Relaxed crystal structures

ErH2(BH4) (I4/mmm), relaxed in r2SCAN+rVV10:
{"group": "I4/mmm", "cell": {"a": 5.161, "c": 10.547}, "sites": [["Er", "4e", 0, 0, 0.1362], ["B", "4d", 0, 0.5, 0.25], ["H", "8h", 0.2044, 0.2044, 0], ["H", "16n", 0, 0.313, 0.3205]]}

ErH2(BH4) (P-3), relaxed in r2SCAN+rVV10:
{"group": "P-3", "cell": {"a": 3.748, "c": 10.825}, "sites": [["Er", "2d", "1/3", "2/3", 0.1429], ["H", "2d", "2/3", "1/3", 0.0607], ["H", "2c", 0, 0, 0.1191], ["B", "2d", "2/3", "1/3", 0.3262], ["H", "2d", "2/3", "1/3", 0.4364], ["H", "6g", 0.9533, 0.2919, 0.2921]]}

ErH2(BH4) (P21/m), relaxed in r2SCAN+rVV10:
{"group": "P2_1/m", "cell": {"a": 5.384, "b": 3.725, "c": 6.75, "beta": 111.63}, "sites": [["Er", "2e", 0.1854, 0.25, 0.3588], ["B", "2e", 0.7283, 0.25, 0.9125], ["H", "2e", 0.058, 0.25, 0.6225], ["H", "2e", 0.6166, 0.25, 0.4872], ["H", "2e", 0.7782, 0.25, 0.1038], ["H", "2e", 0.9336, 0.25, 0.8741], ["H", "4f", 0.4074, 0.0102, 0.1601]]}

ErH2(BH4) (P-1), relaxed in r2SCAN+rVV10:
{"group": "P-1", "cell": {"a": 4.608, "b": 5.584, "c": 10.84, "alpha": 89.23, "beta": 103.93, "gamma": 93.78}, "sites": [["Er", "2i", 0.3845, 0.2515, 0.2419], ["Er", "2i", 0.7315, 0.2494, -0.0309], ["H", "2i", 0.5994, 0.4839, 0.1089], ["H", "2i", 0.1138, 0.4078, 0.0861], ["H", "2i", 0.0187, 1.0131, 0.1162], ["H", "2i", 0.4429, 0.1089, 0.0723], ["B", "2i", 0.9848, 0.247, 0.3705], ["B", "2i", 0.4825, 0.7538, 0.2942], ["H", "2i", 0.8883, 0.306, 0.2574], ["H", "2i", 1.0766, 0.0497, 0.3682], ["H", "2i", 0.1859, 0.3971, 0.4144], ["H", "2i", 0.7898, 0.2442, 0.4286], ["H", "2i", 0.2404, 0.6557, 0.2373], ["H", "2i", 0.5969, 0.8746, 0.2205], ["H", "2i", 0.431, 0.8776, 0.3759], ["H", "2i", 0.663, 0.6117, 0.3424]]}

ErH2(BH4) (P21/c), no spin, relaxed in r2SCAN+rVV10:
{"group": "P2_1/a", "cell": {"a": 7.691, "b": 7.851, "c": 9.001, "beta": 101.66}, "sites": [["Er", "4e", 0.8087, 0.0008, 0.2539], ["Er", "4e", -0.0055, 0.2493, -0.0009], ["H", "4e", 0.0104, 1.0043, 0.1245], ["H", "4e", 0.5472, -0.0065, 0.1249], ["H", "4e", 0.7587, 0.1416, 0.0591], ["H", "4e", 0.7694, 0.8565, 0.0617], ["B", "4e", 0.0558, 0.2677, 0.3258], ["B", "4e", 0.6052, 0.7316, 0.3322], ["H", "4e", -0.0858, 0.2825, 0.2354], ["H", "4e", 0.697, 0.7202, 0.2359], ["H", "4e", 0.0525, 0.1466, 0.4093], ["H", "4e", 0.6505, 0.851, 0.4172], ["H", "4e", 0.1734, 0.2373, 0.2556], ["H", "4e", 0.0797, 0.3968, 0.3996], ["H", "4e", 0.4508, 0.7584, 0.2691], ["H", "4e", 0.6251, 0.5993, 0.4022]]}

ErH2(BH4) (P-1), relaxed in r2SCAN+rVV10:
{"group": "P-1", "cell": {"a": 3.705, "b": 3.722, "c": 11.004, "alpha": 88.09, "beta": 80.76, "gamma": 118.74}, "sites": [["Er", "2i", 0.2282, 0.5853, 0.1452], ["H", "2i", 0.6232, 0.3082, 0.0585], ["H", "2i", 0.91, 0.9424, 0.1233], ["B", "2i", 0.3512, 0.1655, 0.3318], ["H", "2i", 0.4148, 0.2336, 0.4337], ["H", "2i", 0.6387, 0.46, 0.2587], ["H", "2i", 0.3468, 0.842, 0.3151], ["H", "2i", 0.024, 0.1502, 0.3195]]}

ErH2(BH4) (Pban), relaxed in r2SCAN+rVV10:
{"group": "Pban", "origin": 2, "cell": {"a": 3.791, "b": 6.587, "c": 5.359}, "sites": [["Er", "2a", 0.25, 0.25, 0], ["B", "2d", 0.25, 0.25, 0.5], ["H", "4i", 0.25, 0.5833, 0], ["H", "8m", 0.0594, 0.1409, 0.3739]]}

ErH2(BH4) (Ibam), relaxed in r2SCAN+rVV10:
{"group": "Ibam", "cell": {"a": 3.789, "b": 6.59, "c": 10.736}, "sites": [["Er", "4c", 0, 0, 0], ["B", "4a", 0, 0, 0.25], ["H", "8j", 0.0023, 0.3332, 0], ["H", "16k", 0.1912, 0.1092, 0.1876]]}

ErH2Cl (P-3m1), no spin, relaxed in r2SCAN+rVV10:
{"group": "P-3m1", "cell": {"a": 3.628, "c": 9.693}, "sites": [["Er", "2d", "1/3", "2/3", 0.1632], ["H", "2d", "2/3", "1/3", 0.0603], ["H", "2c", 0, 0, 0.1407], ["Cl", "2d", "2/3", "1/3", 0.344]]}

ErH2Cl (P6/mmm), no spin, relaxed in r2SCAN+rVV10:
{"group": "P6/mmm", "cell": {"a": 3.764, "c": 5.178}, "sites": [["Er", "1a", 0, 0, 0], ["H", "2c", "1/3", "2/3", 0], ["Cl", "1b", 0, 0, 0.5]]}

ErH2(BH4) (Pban), relaxed in HSE06+D3:
{"group": "Pban", "origin": 2, "cell": {"a": 3.765, "b": 6.537, "c": 5.314}, "sites": [["Er", "2a", 0.25, 0.25, 0], ["B", "2d", 0.25, 0.25, 0.5], ["H", "4i", 0.25, 0.5833, 0], ["H", "8m", 0.0579, 0.14, 0.374]]}

ErH2(BH4) (P-1), relaxed in HSE06+D3:
{"group": "P-1", "cell": {"a": 3.681, "b": 3.687, "c": 10.799, "alpha": 88.32, "beta": 80.66, "gamma": 118.74}, "sites": [["Er", "2i", 0.2288, 0.5874, 0.1465], ["H", "2i", 0.6221, 0.3072, 0.0598], ["H", "2i", 0.9106, 0.9432, 0.1227], ["B", "2i", 0.3601, 0.1717, 0.3342], ["H", "2i", 0.4119, 0.2345, 0.439], ["H", "2i", 0.6475, 0.4781, 0.2633], ["H", "2i", 0.3712, 0.8528, 0.3166], ["H", "2i", 0.0273, 0.1451, 0.3208]]}

ErH2(BH4) (Pmmn), relaxed in r2SCAN+rVV10:
{"group": "Pmmn", "origin": 2, "cell": {"a": 3.874, "b": 6.458, "c": 5.329}, "sites": [["Er", "2a", 0.25, 0.25, 0.0288], ["B", "2a", 0.25, 0.25, 0.528], ["H", "4e", 0.25, 0.0921, 0.4022], ["H", "4e", 0.25, 0.5782, 0.9346], ["H", "4f", 0.5099, 0.25, 0.6561]]}
